Relaxed surfaces of Pd7B4 (C2/c)

Miller indices refer to the conventional cell with roughly a = 22.3 Å, b = 5.5 Å, c = 5.5 Å, beta = 125.5°. A slab's termination, or an adsorbate's site, needn't be the most stable one. Unless it was free, the lattice is the bulk crystal's, which may come from another functional.

A (100) slab (16 B and 28 Pd atoms), relaxed in r2SCAN:
44
Lattice="5.4571 0 0 0 5.544 0 0 0 30.9399" pbc="T T F"
Pd 0.496 0.357 7.282
Pd 3.225 5.187 7.282
B 4.194 1.371 7.947
B 1.466 4.173 7.947
Pd 2.308 2.281 8.376
Pd 5.037 3.263 8.376
B 0.411 1.382 9.109
B 3.14 4.162 9.109
Pd 4.098 0.396 9.86
Pd 1.37 5.148 9.86
Pd 0.643 2.321 10.967
Pd 3.372 3.223 10.967
Pd 2.68 0.393 12.263
Pd 5.408 5.151 12.263
B 0.867 1.415 12.822
B 3.595 4.129 12.822
Pd 4.42 2.257 13.506
Pd 1.692 3.287 13.506
B 2.521 1.38 14.112
B 5.249 4.164 14.112
Pd 0.736 0.462 14.88
Pd 3.465 5.082 14.88
Pd 2.579 2.31 16.06
Pd 5.307 3.234 16.06
B 0.794 1.392 16.828
B 3.523 4.152 16.828
Pd 4.352 0.515 17.434
Pd 1.623 5.029 17.434
B 2.448 1.357 18.118
B 5.177 4.187 18.118
Pd 0.636 2.379 18.677
Pd 3.364 3.165 18.677
Pd 2.672 0.451 19.973
Pd 5.4 5.093 19.973
Pd 4.674 2.376 21.08
Pd 1.945 3.167 21.08
B 2.904 1.39 21.831
B 0.175 4.154 21.831
Pd 1.007 0.491 22.564
Pd 3.736 5.052 22.564
B 4.578 1.401 22.993
B 1.85 4.142 22.993
Pd 2.819 2.415 23.658
Pd 0.09 3.129 23.658

A (100) slab (32 B and 56 Pd atoms), relaxed in r2SCAN:
88
Lattice="5.4571 0 0 0 11.0879 0 0 0 32.1159" pbc="T T F"
Pd 4.015 0.297 7.339
Pd 1.286 10.791 7.339
Pd 0.636 2.364 8.396
Pd 3.356 3.105 8.407
Pd 0.628 7.982 8.407
Pd 3.365 8.724 8.396
B 4.279 1.321 9
B 1.575 4.134 8.982
B 4.304 6.954 8.982
B 1.551 9.767 9
Pd 5.139 5.062 9.487
Pd 2.411 6.026 9.487
Pd 2.369 0.546 9.774
Pd 5.097 10.542 9.774
B 0.431 1.42 10.234
B 3.235 4.162 10.179
B 0.506 6.926 10.179
B 3.159 9.668 10.234
Pd 1.425 3.249 11.007
Pd 4.153 7.839 11.007
Pd 4.162 2.339 11.051
Pd 1.434 8.749 11.051
Pd 3.289 5.103 12.138
Pd 0.561 5.985 12.138
Pd 0.564 0.472 12.216
Pd 3.293 10.616 12.216
B 4.233 1.386 12.99
B 1.526 4.175 12.959
B 4.255 6.913 12.959
B 1.504 9.702 12.99
Pd 2.331 2.252 13.563
Pd 5.065 3.315 13.55
Pd 2.336 7.773 13.55
Pd 5.06 8.836 13.563
B 0.411 1.409 14.223
B 3.145 4.154 14.191
B 0.417 6.934 14.191
B 3.14 9.679 14.223
Pd 4.074 0.386 14.842
Pd 1.352 5.162 14.826
Pd 4.08 5.926 14.826
Pd 1.346 10.701 14.842
Pd 0.65 2.336 16.058
Pd 3.379 3.251 16.058
Pd 0.65 7.837 16.058
Pd 3.379 8.752 16.058
Pd 2.683 0.386 17.274
Pd 5.406 5.162 17.29
Pd 2.677 5.926 17.29
Pd 5.412 10.701 17.274
B 0.889 1.409 17.893
B 3.612 4.154 17.925
B 0.884 6.934 17.925
B 3.618 9.679 17.893
Pd 4.426 2.252 18.553
Pd 1.693 3.315 18.566
Pd 4.421 7.773 18.566
Pd 1.698 8.836 18.553
B 2.525 1.386 19.126
B 5.253 9.702 19.126
B 5.231 4.175 19.157
B 2.503 6.913 19.157
Pd 0.736 0.472 19.9
Pd 3.465 10.616 19.9
Pd 3.469 5.103 19.978
Pd 0.74 5.985 19.978
Pd 2.595 2.339 21.065
Pd 5.333 3.249 21.109
Pd 2.604 7.839 21.109
Pd 5.324 8.749 21.065
B 0.87 1.42 21.882
B 3.523 4.162 21.937
B 0.794 6.926 21.937
B 3.598 9.668 21.882
Pd 4.389 0.546 22.342
Pd 1.66 10.542 22.342
Pd 1.619 5.062 22.629
Pd 4.347 6.026 22.629
B 2.478 1.321 23.116
B 5.182 4.134 23.134
B 2.454 6.954 23.134
B 5.207 9.767 23.116
Pd 0.664 2.364 23.72
Pd 3.401 3.105 23.709
Pd 0.673 7.982 23.709
Pd 3.393 8.724 23.72
Pd 2.743 0.297 24.777
Pd 0.014 10.791 24.777

A (31-1) slab (24 B and 42 Pd atoms), relaxed in r2SCAN:
66
Lattice="7.7791 0 0 -2.4764 9.0328 0 0 0 25.8233" pbc="T T F"
Pd 4.309 7.317 7.421
Pd 1.989 5.879 7.608
Pd 0.594 3.492 8
Pd 6.057 1.992 8.209
B 3.944 5.46 8.222
B 0.005 5.484 8.295
Pd -0.821 7.379 8.529
Pd 2.113 8.609 8.62
B 0.186 1.505 8.905
B 4.075 1.541 8.895
Pd 5.831 4.789 8.85
Pd 3.281 3.568 9.04
B 1.136 6.859 9.194
B 5.079 6.86 9.24
Pd 2.15 0.994 9.484
B 1.306 2.908 9.819
B 5.179 2.946 9.81
Pd 4.734 8.851 9.803
Pd 3.209 6.306 10.152
Pd 0.659 5.022 10.347
Pd -0.593 2.514 10.764
Pd 4.621 1.26 10.989
Pd 0.621 7.817 11.005
Pd 5.899 6.502 11.267
Pd 4.558 4.036 11.669
Pd 2.063 2.664 11.857
B 0.095 6.111 12.139
B 3.971 6.101 12.137
Pd 0.639 0.181 12.29
Pd 3.111 8.026 12.394
B 0.162 2.165 12.758
B 4.025 2.175 12.774
Pd 2.01 5.386 12.833
Pd -0.659 4.265 12.99
B 5.105 7.476 13.05
B 1.19 7.486 13.065
Pd 6.02 1.625 13.429
Pd 3.189 0.438 13.533
B 1.256 3.54 13.685
B 5.16 3.55 13.686
Pd -0.711 6.987 13.967
Pd 4.573 5.615 14.154
Pd 3.232 3.149 14.556
Pd 0.731 1.834 14.818
Pd 4.51 8.391 14.835
Pd 1.945 7.137 15.059
Pd 0.693 4.629 15.476
Pd 5.922 3.345 15.671
Pd 4.396 0.8 16.02
B 0.046 6.743 16.004
B 3.952 6.705 16.013
Pd -0.798 8.657 16.339
B 0.216 2.792 16.629
B 4.052 2.791 16.583
Pd 5.85 6.083 16.783
B 1.166 8.146 16.918
B 5.056 8.11 16.928
Pd 3.3 4.861 16.973
Pd 7.018 1.042 17.203
Pd 2.173 2.271 17.295
B 1.347 4.167 17.528
B 5.187 4.191 17.601
Pd 3.074 7.659 17.615
Pd 0.757 6.159 17.823
Pd -0.638 3.772 18.216
Pd 4.822 2.334 18.402

A (20-1) slab (16 B and 28 Pd atoms), relaxed in r2SCAN:
44
Lattice="5.544 0 0 2.772 8.9465 0 0 0 24.9214" pbc="T T F"
Pd 5.15 2.235 7.332
Pd 6.04 7.225 7.869
B 1.379 1.57 8.028
B 6.824 5.352 7.996
Pd 2.227 3.529 8.057
Pd 3.261 8.7 8.481
Pd 4.921 4.816 8.68
B 4.206 6.905 8.686
Pd 3.122 0.93 8.874
B 4.064 2.829 8.962
Pd 2.367 6.229 9.581
Pd 6.017 2.376 9.953
B 4.203 5.655 10.518
Pd 5.19 7.548 10.518
B 4.119 1.704 10.662
Pd 3.213 3.738 10.752
Pd 7.842 8.857 11.108
Pd 6.039 4.982 11.436
B 6.977 7.014 11.484
Pd 2.363 1.152 11.665
B 1.384 3.013 11.771
Pd 3.335 6.434 12.319
Pd 4.981 2.512 12.602
B 6.932 5.933 13.15
Pd 5.953 7.794 13.256
B 1.339 1.932 13.438
Pd 2.277 3.964 13.486
Pd 0.474 0.09 13.813
Pd 5.103 5.209 14.17
B 4.197 7.243 14.259
Pd 3.125 1.398 14.403
B 4.113 3.291 14.403
Pd 2.299 6.571 14.969
Pd 5.949 2.717 15.341
B 4.252 6.118 15.959
Pd 5.194 8.016 16.047
B 4.11 2.041 16.236
Pd 3.395 4.13 16.242
Pd 5.055 0.247 16.44
B 1.492 3.595 16.925
Pd 6.089 5.418 16.864
B 6.937 7.377 16.894
Pd 2.276 1.721 17.052
Pd 3.166 6.711 17.589

A (111) slab (32 B and 56 Pd atoms), relaxed in r2SCAN:
88
Lattice="7.7791 0 0 -2.3535 10.9433 0 0 0 26.6105" pbc="T T F"
Pd 4.363 2.217 7.329
Pd -0.826 6.911 7.477
B 5.07 6.107 7.553
B 1.19 6.203 7.551
Pd 3.146 5.268 7.719
Pd -1.726 9.689 7.918
Pd 2.005 7.937 8.026
Pd 7.1 1.48 8.234
B 1.284 0.637 8.275
B 5.131 0.648 8.298
Pd 5.784 4.349 8.48
Pd 0.885 10.708 8.533
B -0.095 3.42 8.692
Pd 1.845 2.588 8.791
B 3.805 3.55 8.797
Pd 4.539 7.271 9.108
Pd 0.523 5.332 9.262
Pd 3.496 9.997 9.447
B 1.563 9.046 9.734
B 5.457 9.011 9.741
Pd -0.34 8.163 9.884
Pd 4.465 1.838 10.058
Pd 0.595 0.132 10.367
B 5.084 3.891 10.511
Pd 3.08 4.686 10.459
B 1.201 3.827 10.598
Pd 7.046 2.899 10.761
Pd 2.132 7.311 10.962
Pd 5.904 5.69 11.108
B -1.162 9.344 11.441
B 2.712 9.309 11.355
Pd 0.812 10.317 11.404
Pd 4.687 8.426 11.706
Pd 1.943 2.185 11.756
Pd 5.803 0.294 12.066
B -0.018 1.311 12.054
B 3.918 1.312 12.065
Pd 0.664 4.922 12.277
Pd 4.497 3.308 12.474
Pd -0.419 7.702 12.649
B 1.533 6.704 12.889
B 5.455 6.721 12.877
Pd 3.53 5.894 13.007
Pd -1.766 10.513 13.182
Pd 2.116 8.793 13.429
Pd 6.952 2.468 13.604
B 5.028 1.642 13.734
B 1.17 1.658 13.722
Pd 3.123 0.661 13.961
Pd 5.985 5.054 14.137
Pd 2.039 3.441 14.334
B -1.214 7.051 14.545
Pd 4.68 8.069 14.545
B 2.721 7.052 14.556
Pd 0.761 6.178 14.855
Pd 3.442 10.88 14.904
Pd -0.462 8.989 15.206
B 1.512 9.962 15.17
B 5.417 9.997 15.256
Pd 4.578 2.673 15.502
Pd 0.572 1.051 15.648
Pd 3.437 5.464 15.849
B 1.502 4.535 16.013
B 5.399 4.472 16.099
Pd -0.377 3.676 16.152
Pd 2.109 8.23 16.244
Pd 6.018 6.525 16.552
Pd 3.044 0.199 16.726
B -1.213 10.26 16.877
B 2.672 10.295 16.87
Pd 4.633 9.309 17.163
Pd 2.18 3.031 17.349
Pd 5.943 1.092 17.502
B 6.678 4.813 17.814
Pd 0.858 5.775 17.82
B 2.799 4.943 17.918
Pd 4.699 4.014 18.131
Pd -0.535 8.598 18.078
B 1.42 7.725 18.335
B 5.352 7.714 18.312
Pd 3.383 6.883 18.377
Pd 0.699 0.426 18.584
Pd 2.076 9.617 18.692
Pd -0.442 3.094 18.892
Pd 3.529 1.452 19.133
B 1.513 2.16 19.059
B 5.412 2.256 19.057
Pd 6.12 6.146 19.282
